Relaxed point defects in La3Ga5O12 (Ia-3d)

Each is one defect in a periodic cell, named by the atoms that it adds and removes. Nearby atoms may have rearranged, and its site needn't be the most stable one. Unless it was free, the lattice is the bulk crystal's, which may come from another functional.

Cr in place of one Ga atom (CrGa19La12O48, charge +3), loosely relaxed in r2SCAN:
80
Lattice="6.3306 6.3306 -6.3306 6.3306 6.3306 6.3306 6.3306 -6.3306 -6.3306" pbc="T T T"
O 12.28 0.65 -10.768
Ga 11.078 0 -9.498
Ga 9.505 3.159 -9.47
O 14.006 2.533 -9.109
O 9.878 1.271 -8.846
Ga 12.679 3.177 -7.915
O 8.876 3.581 -7.609
O 8.151 -0.388 -6.966
O 12.054 1.848 -6.757
O 6.951 -4.442 -6.747
O 13.264 4.488 -6.687
La 9.515 1.59 -6.354
Ga 9.478 -1.581 -6.321
La 15.847 4.741 -6.308
Ga 9.513 4.76 -6.3
Ga 6.372 -0.047 -6.167
O 6.933 1.843 -5.976
O 10.78 -0.396 -5.709
O 8.223 5.972 -5.661
O 14.483 6.719 -5.698
O 15.207 2.749 -5.055
O 8.895 -2.808 -5.01
O 10.144 3.564 -5.002
La 6.311 -3.188 -4.756
La 12.708 3.055 -4.764
Ga 6.349 3.153 -4.748
O 13.062 0.621 -4.471
O 6.735 -0.698 -4.406
O 12.078 5.733 -4.333
O 9.094 1.242 -3.863
O 16.208 5.059 -3.817
O 10.079 7.496 -3.764
O 5.048 2.543 -3.562
O 7.676 3.799 -3.553
O 13.935 8.826 -3.525
La 4.738 0 -3.165
Ga 7.915 0.001 -3.166
La 11.091 0.001 -3.165
Ga 9.457 3.002 -3.212
La 7.854 6.331 -3.167
Cr 11.079 6.33 -3.166
La 14.303 6.331 -3.167
Ga 9.455 -3.001 -3.12
O 5.048 -2.544 -2.77
O 11.347 2.545 -2.787
O 13.936 3.836 -2.807
O 10.079 5.163 -2.57
O 9.094 -1.24 -2.469
O 2.766 1.304 -2.545
O 12.077 6.926 -2
O 6.735 0.698 -1.924
O 5.949 5.681 -1.895
La 6.311 3.189 -1.577
Ga 12.646 3.196 -1.596
La 12.705 9.603 -1.568
O 8.894 2.81 -1.323
O 3.773 3.591 -1.318
O 10.143 9.096 -1.331
O 8.222 6.69 -0.673
O 4.483 -0.379 -0.621
O 10.781 0.396 -0.623
O 12.015 4.495 -0.401
Ga 6.372 0.047 -0.164
La 3.12 1.599 -0.109
Ga 12.653 0.026 0.005
Ga 9.48 1.582 -0.013
Ga 6.322 6.305 -0.008
Ga 9.513 7.9 -0.032
La 9.45 4.733 0.106
O 5.684 1.836 0.398
O 6.95 4.443 0.415
O 12.055 10.813 0.424
O 10.813 6.709 0.62
O 10.104 2.741 1.316
Ga 6.314 3.134 1.595
O 9.097 5.025 2.542
O 5.014 3.786 2.785
Ga 9.506 9.502 3.138
Ga 7.914 6.33 3.164
O 6.732 5.709 4.469

Cr in place of one Ga atom (CrGa19La12O48, charge +1, atomic moments summing to 1.8 μB), loosely relaxed in r2SCAN:
80
Lattice="6.3306 6.3306 -6.3306 6.3306 6.3306 6.3306 6.3306 -6.3306 -6.3306" pbc="T T T"
O 12.275 0.584 -10.86
Ga 11.076 -0.022 -9.501
Ga 9.502 3.169 -9.489
O 13.952 2.523 -9.104
O 9.917 1.295 -8.874
Ga 12.665 3.168 -7.905
O 8.844 3.566 -7.626
O 8.21 -0.381 -6.961
O 6.946 -4.481 -6.706
O 12.034 1.874 -6.711
O 13.298 4.467 -6.719
Ga 9.504 -1.57 -6.324
Ga 6.337 0.006 -6.323
La 9.503 1.588 -6.327
Ga 9.491 4.745 -6.339
La 15.816 4.734 -6.321
Cr 6.337 6.335 -6.321
O 6.965 1.883 -5.931
O 10.801 -0.385 -5.685
O 8.14 5.946 -5.74
O 14.56 6.724 -5.704
O 8.863 -2.761 -5.031
O 15.19 2.768 -5.032
O 10.121 3.579 -5.032
La 6.338 -3.124 -4.733
Ga 6.349 3.175 -4.74
La 12.665 3.177 -4.741
O 6.734 -0.632 -4.452
O 12.281 5.703 -4.456
O 13.053 0.627 -4.432
O 9.106 1.295 -3.796
O 16.22 5.03 -3.811
O 9.891 7.625 -3.81
O 5.043 2.546 -3.565
O 7.637 3.819 -3.555
O 13.962 8.86 -3.558
La 4.753 0.004 -3.164
Ga 7.915 0.005 -3.15
La 11.068 0.007 -3.178
Ga 3.17 3.17 -3.159
Ga 9.503 3.171 -3.16
Ga 11.089 6.34 -3.164
La 14.249 6.332 -3.157
La 7.939 6.331 -3.139
O 5.04 -2.521 -2.761
O 11.367 2.521 -2.763
O 13.959 3.794 -2.754
O 9.111 -1.286 -2.513
O 2.779 1.306 -2.511
O 9.898 5.047 -2.523
O 6.718 0.64 -1.862
O 5.95 5.714 -1.888
O 12.273 6.973 -1.865
La 6.337 3.165 -1.577
Ga 12.655 3.168 -1.577
La 12.658 9.469 -1.583
O 8.882 2.763 -1.288
O 3.812 3.572 -1.287
O 10.136 9.101 -1.29
O 4.44 -0.382 -0.614
O 10.866 0.396 -0.58
O 8.205 6.728 -0.636
O 12.038 4.459 -0.386
Ga 6.335 0.007 0.006
La 3.187 1.611 -0.002
Ga 9.512 1.593 0.018
La 9.5 4.758 0.006
Ga 6.339 6.336 0.006
Ga 9.504 7.91 0.008
O 5.704 1.877 0.402
O 6.971 4.468 0.388
O 12.057 10.824 0.389
O 10.796 6.721 0.645
O 10.155 2.774 1.306
Ga 6.341 3.177 1.585
O 9.086 5.042 2.553
O 5.048 3.816 2.782
Ga 3.17 3.169 3.17
Ga 7.924 6.356 3.18
O 6.729 5.758 4.544

Cr in place of one Ga atom (CrGa19La12O48, atomic moments summing to 2.7 μB), loosely relaxed in r2SCAN:
80
Lattice="6.3306 6.3306 -6.3306 6.3306 6.3306 6.3306 6.3306 -6.3306 -6.3306" pbc="T T T"
O 12.267 0.64 -10.782
Ga 11.08 0.005 -9.483
Ga 9.5 3.172 -9.488
O 13.959 2.532 -9.1
O 9.893 1.3 -8.852
Ga 12.671 3.173 -7.909
O 8.867 3.561 -7.618
O 8.209 -0.391 -6.961
O 6.971 -4.452 -6.725
O 12.032 1.877 -6.721
O 13.303 4.468 -6.72
Ga 9.504 -1.578 -6.32
Ga 6.337 0.005 -6.324
La 9.504 1.581 -6.32
Ga 9.508 4.749 -6.326
La 15.838 4.755 -6.325
O 6.973 1.877 -5.931
O 10.798 -0.389 -5.688
O 8.209 5.935 -5.69
O 14.538 6.73 -5.689
O 8.863 -2.769 -5.033
O 15.197 2.777 -5.032
O 10.139 3.562 -5.03
La 6.332 -3.167 -4.741
Ga 6.341 3.168 -4.738
La 12.671 3.174 -4.749
O 6.732 -0.632 -4.454
O 13.06 0.643 -4.452
O 12.27 5.701 -4.454
O 9.108 1.299 -3.795
O 16.224 5.043 -3.794
O 9.892 7.627 -3.799
O 5.043 2.534 -3.554
O 13.96 8.866 -3.553
O 7.632 3.803 -3.549
La 4.756 -0.001 -3.164
Ga 7.921 0.002 -3.158
La 11.083 0.005 -3.152
Ga 3.171 3.173 -3.16
Ga 9.503 3.169 -3.159
La 7.92 6.332 -3.166
Ga 11.083 6.34 -3.157
La 14.242 6.34 -3.159
Ga 9.499 9.498 -3.162
O 5.042 -2.526 -2.765
O 11.374 2.536 -2.769
O 13.961 3.808 -2.768
O 9.108 -1.291 -2.524
O 2.78 1.302 -2.525
O 9.896 5.041 -2.525
O 6.729 0.641 -1.867
O 5.943 5.698 -1.866
O 12.272 6.972 -1.863
La 6.332 3.167 -1.571
Ga 12.666 3.177 -1.581
La 12.667 9.507 -1.578
O 8.866 2.775 -1.288
O 3.805 3.565 -1.289
O 10.137 9.108 -1.289
O 4.464 -0.389 -0.632
O 10.795 0.406 -0.629
O 8.207 6.732 -0.631
O 12.03 4.464 -0.388
Cr 0.006 0.006 0.006
Ga 6.335 0.007 0.006
La 3.165 1.587 0.002
Ga 9.499 1.592 0.011
La 9.497 4.76 0.001
Ga 6.338 6.337 0.006
Ga 9.503 7.919 0.004
O 5.699 1.877 0.401
O 6.971 4.464 0.4
O 12.032 10.794 0.406
O 10.796 6.73 0.642
O 10.135 2.782 1.302
Ga 6.334 3.171 1.59
O 9.106 5.041 2.535
O 5.04 3.806 2.778
Ga 7.923 6.341 3.168
O 6.736 5.701 4.464

Cr in place of one Ga atom (CrGa19La12O48, charge +2, atomic moments summing to 0.9 μB), loosely relaxed in r2SCAN:
80
Lattice="6.3306 6.3306 -6.3306 6.3306 6.3306 6.3306 6.3306 -6.3306 -6.3306" pbc="T T T"
O 12.277 0.648 -10.777
Ga 11.084 0.003 -9.494
Ga 9.503 3.163 -9.478
O 13.994 2.532 -9.097
O 9.887 1.283 -8.847
Ga 12.677 3.179 -7.906
O 8.875 3.574 -7.611
O 8.172 -0.397 -6.966
O 6.958 -4.447 -6.739
O 12.048 1.859 -6.742
O 13.27 4.486 -6.683
Ga 6.331 -6.314 -6.327
Ga 9.489 -1.587 -6.317
La 9.514 1.584 -6.345
Ga 9.51 4.756 -6.308
La 15.846 4.751 -6.31
Ga 6.354 -0.037 -6.239
O 6.942 1.85 -5.976
O 10.786 -0.396 -5.702
O 8.217 5.96 -5.674
O 14.5 6.731 -5.697
O 8.893 -2.811 -5.013
O 15.205 2.758 -5.048
O 10.15 3.559 -5.02
La 12.695 3.092 -4.752
Ga 6.346 3.155 -4.753
La 6.32 -3.181 -4.747
O 13.061 0.632 -4.462
O 6.733 -0.674 -4.429
O 12.156 5.752 -4.348
O 9.101 1.263 -3.841
O 16.22 5.051 -3.81
O 10.007 7.523 -3.74
O 5.049 2.539 -3.563
O 7.662 3.8 -3.56
O 13.946 8.838 -3.535
La 4.74 0 -3.168
Ga 7.917 0.001 -3.169
La 11.09 0 -3.163
Ga 9.477 3.069 -3.203
La 7.86 6.332 -3.166
Cr 11.079 6.329 -3.157
La 14.304 6.327 -3.167
Ga 9.476 -3.065 -3.125
O 5.048 -2.538 -2.765
O 11.356 2.545 -2.779
O 13.949 3.821 -2.791
O 10.001 5.137 -2.58
O 9.099 -1.259 -2.489
O 2.773 1.301 -2.535
O 12.159 6.906 -1.963
O 6.733 0.677 -1.907
O 5.947 5.687 -1.882
La 6.318 3.185 -1.581
Ga 12.654 3.188 -1.59
La 12.694 9.579 -1.573
O 8.891 2.813 -1.317
O 3.786 3.58 -1.308
O 10.148 9.104 -1.309
O 8.216 6.704 -0.656
O 4.479 -0.385 -0.619
O 10.785 0.402 -0.626
O 12.013 4.474 -0.392
Ga 6.358 0.043 -0.101
La 3.138 1.59 -0.077
Ga 9.487 1.591 -0.012
Ga 6.331 6.317 -0.001
Ga 9.509 7.906 -0.021
La 9.468 4.74 0.08
O 5.683 1.857 0.393
O 6.958 4.449 0.41
O 12.048 10.807 0.415
O 10.808 6.716 0.621
O 10.116 2.753 1.311
Ga 6.324 3.143 1.591
O 9.101 5.031 2.538
O 5.024 3.784 2.78
Ga 7.918 6.333 3.168
Ga 9.504 9.501 3.15
O 6.731 5.704 4.465

Cr in place of one Ga atom (CrGa19La12O48, charge -1, atomic moments summing to 3.4 μB), loosely relaxed in r2SCAN:
80
Lattice="6.3306 6.3306 -6.3306 6.3306 6.3306 6.3306 6.3306 -6.3306 -6.3306" pbc="T T T"
O 12.257 0.618 -10.804
Ga 9.493 -3.164 -9.494
Ga 11.074 0.001 -9.497
O 13.94 2.537 -9.096
O 9.893 1.301 -8.862
Ga 12.648 3.163 -7.916
O 8.859 3.546 -7.624
O 8.243 -0.397 -6.943
O 13.32 4.454 -6.759
O 6.962 -4.471 -6.734
O 12.011 1.891 -6.707
Ga 9.526 -1.582 -6.33
Ga 6.36 -0.008 -6.312
Ga 12.669 0.02 -6.322
La 9.496 1.587 -6.326
Ga 9.498 4.745 -6.34
La 15.826 4.746 -6.336
O 6.989 1.876 -5.904
O 10.809 -0.387 -5.681
O 8.187 5.912 -5.722
O 14.573 6.728 -5.721
O 8.842 -2.741 -5.05
O 15.191 2.784 -5.039
O 10.125 3.581 -5.016
La 6.335 -3.191 -4.745
Ga 6.318 3.168 -4.747
La 12.646 3.223 -4.745
O 12.371 5.73 -4.536
O 6.728 -0.641 -4.449
O 13.054 0.66 -4.448
O 9.767 7.642 -3.925
O 9.111 1.296 -3.796
O 16.225 5.029 -3.799
O 5.031 2.528 -3.554
O 7.609 3.793 -3.566
O 13.953 8.868 -3.57
Ga 9.479 -3.18 -3.196
La 4.741 -0.003 -3.167
Ga 7.923 -0.001 -3.166
La 11.089 0 -3.166
La 7.939 6.331 -3.167
Cr 11.071 6.332 -3.167
La 14.22 6.331 -3.169
Ga 9.479 3.18 -3.137
O 5.03 -2.529 -2.777
O 11.356 2.547 -2.764
O 13.954 3.793 -2.763
O 9.111 -1.297 -2.537
O 2.77 1.295 -2.539
O 9.768 5.02 -2.408
O 6.727 0.64 -1.884
O 5.926 5.712 -1.86
O 12.372 6.931 -1.796
La 6.337 3.191 -1.583
Ga 12.656 3.168 -1.576
La 12.645 9.439 -1.588
O 8.842 2.742 -1.283
O 3.813 3.556 -1.295
O 10.124 9.08 -1.317
O 4.463 -0.405 -0.655
O 10.809 0.388 -0.651
O 8.187 6.749 -0.611
O 12.035 4.445 -0.367
Ga 6.36 0.007 -0.021
La 3.164 1.573 0.017
Ga 9.526 1.582 -0.002
La 9.495 4.756 -0.017
Ga 9.498 7.915 0.007
Ga 12.669 12.642 -0.01
O 5.703 1.885 0.364
O 6.962 4.471 0.402
O 12.012 10.77 0.375
O 10.795 6.735 0.653
O 10.143 2.774 1.293
Ga 6.326 3.162 1.573
O 9.099 5.035 2.538
O 5.025 3.783 2.761
Ga 9.492 3.164 3.162
Ga 7.911 6.331 3.164
O 6.724 5.672 4.446

Cr in place of one Ga atom (CrGa19La12O48, charge -3, atomic moments summing to 3.3 μB), relaxed in r2SCAN:
80
Lattice="6.3306 6.3306 -6.3306 6.3306 6.3306 6.3306 6.3306 -6.3306 -6.3306" pbc="T T T"
O 12.274 0.624 -10.795
Ga 9.489 -3.166 -9.486
Ga 11.078 0 -9.497
O 13.922 2.541 -9.106
O 9.884 1.299 -8.872
Ga 12.639 3.153 -7.924
O 8.86 3.558 -7.624
O 8.235 -0.391 -6.958
O 13.347 4.435 -6.797
O 6.965 -4.459 -6.723
O 12.007 1.879 -6.717
Ga 9.517 -1.573 -6.344
Ga 6.357 0.028 -6.316
La 9.489 1.587 -6.343
Ga 9.508 4.747 -6.326
La 15.82 4.748 -6.321
Ga 6.339 6.322 -6.333
Ga 12.691 6.302 -6.349
O 7.015 1.894 -5.866
O 10.805 -0.384 -5.691
O 8.195 5.922 -5.714
O 14.566 6.722 -5.704
O 8.811 -2.702 -5.063
O 15.19 2.774 -5.037
O 10.12 3.547 -5.03
La 6.335 -3.173 -4.751
Ga 6.31 3.178 -4.739
La 12.643 3.215 -4.748
O 12.408 5.583 -4.591
O 6.718 -0.631 -4.455
O 13.055 0.635 -4.457
O 9.75 7.756 -3.908
O 9.111 1.289 -3.798
O 16.214 5.032 -3.791
O 5.021 2.525 -3.552
O 7.592 3.79 -3.556
O 13.965 8.88 -3.576
Ga 9.467 -3.148 -3.191
La 4.739 -0.001 -3.166
Ga 7.915 0 -3.168
La 11.088 0.001 -3.166
La 8 6.33 -3.166
Cr 11.083 6.334 -3.18
La 14.156 6.334 -3.164
Ga 9.469 3.15 -3.14
O 5.021 -2.525 -2.78
O 11.366 2.505 -2.761
O 13.964 3.783 -2.755
O 9.11 -1.289 -2.536
O 2.773 1.292 -2.53
O 9.755 4.909 -2.422
O 6.719 0.632 -1.879
O 5.943 5.706 -1.868
O 12.401 7.073 -1.744
La 6.338 3.174 -1.579
Ga 12.651 3.171 -1.581
La 12.645 9.44 -1.586
O 8.812 2.702 -1.27
O 3.822 3.551 -1.286
O 10.119 9.114 -1.3
O 4.466 -0.406 -0.663
O 10.807 0.385 -0.641
O 8.195 6.739 -0.618
O 12.037 4.466 -0.383
La 9.515 4.748 -0.054
Ga 9.518 1.573 0.011
Ga 6.338 6.338 -0.001
Ga 9.507 7.915 -0.003
La 3.186 1.58 0.053
O 5.707 1.863 0.381
O 6.964 4.459 0.392
O 12.008 10.781 0.384
O 10.795 6.735 0.661
O 10.153 2.779 1.284
Ga 6.32 3.158 1.581
O 9.104 5.039 2.527
O 5.034 3.825 2.76
Ga 9.489 3.167 3.156
Ga 7.915 6.33 3.164
O 6.724 5.694 4.455

Cr in place of one Ga atom (CrGa19La12O48, charge -2, atomic moments summing to 4 μB), relaxed in r2SCAN:
80
Lattice="6.3306 6.3306 -6.3306 6.3306 6.3306 6.3306 6.3306 -6.3306 -6.3306" pbc="T T T"
O 12.271 0.617 -10.798
Ga 9.488 -3.167 -9.482
Ga 11.079 0.001 -9.497
O 13.918 2.542 -9.103
O 9.888 1.301 -8.878
Ga 12.637 3.155 -7.924
O 8.865 3.56 -7.628
O 8.238 -0.394 -6.956
O 13.344 4.436 -6.801
O 6.962 -4.462 -6.725
O 12.007 1.882 -6.716
Ga 12.695 6.303 -6.351
Ga 9.519 -1.572 -6.342
Ga 6.362 0.027 -6.316
Ga 12.67 0.012 -6.33
La 9.486 1.585 -6.349
Ga 9.507 4.746 -6.327
La 15.816 4.749 -6.313
Ga 6.339 6.319 -6.334
O 7.012 1.893 -5.863
O 10.808 -0.383 -5.693
O 8.194 5.918 -5.719
O 14.568 6.726 -5.707
O 8.814 -2.697 -5.06
O 15.195 2.771 -5.033
O 10.117 3.548 -5.032
La 6.336 -3.178 -4.753
Ga 6.307 3.176 -4.739
La 12.646 3.223 -4.746
O 12.413 5.587 -4.593
O 6.721 -0.629 -4.455
O 13.058 0.634 -4.456
O 9.746 7.758 -3.904
O 9.107 1.288 -3.796
O 16.219 5.03 -3.784
O 5.019 2.526 -3.55
O 7.589 3.789 -3.56
O 13.965 8.883 -3.579
Ga 9.463 -3.147 -3.19
La 4.737 -0.002 -3.167
Ga 7.914 0 -3.168
La 11.089 -0.001 -3.167
La 7.999 6.332 -3.167
Cr 11.081 6.329 -3.179
La 14.158 6.331 -3.166
Ga 9.465 3.149 -3.141
O 5.018 -2.526 -2.781
O 11.365 2.508 -2.759
O 13.965 3.779 -2.751
O 9.107 -1.288 -2.537
O 2.77 1.29 -2.53
O 9.747 4.906 -2.424
O 6.721 0.629 -1.879
O 5.94 5.713 -1.866
O 12.407 7.07 -1.743
La 6.34 3.179 -1.577
Ga 12.653 3.169 -1.581
La 12.646 9.435 -1.587
O 8.815 2.698 -1.272
O 3.821 3.551 -1.283
O 10.116 9.114 -1.298
O 4.466 -0.409 -0.659
O 10.808 0.384 -0.641
O 8.195 6.744 -0.614
O 12.04 4.465 -0.386
La 9.518 4.748 -0.056
Ga 9.52 1.572 0.01
Ga 9.506 7.916 -0.002
La 3.187 1.581 0.059
O 5.71 1.864 0.384
O 6.962 4.463 0.394
O 12.008 10.778 0.384
O 10.796 6.74 0.656
O 10.151 2.778 1.282
Ga 6.322 3.161 1.58
O 9.1 5.04 2.529
O 5.034 3.821 2.757
Ga 9.488 3.167 3.152
Ga 7.914 6.331 3.165
O 6.726 5.696 4.454
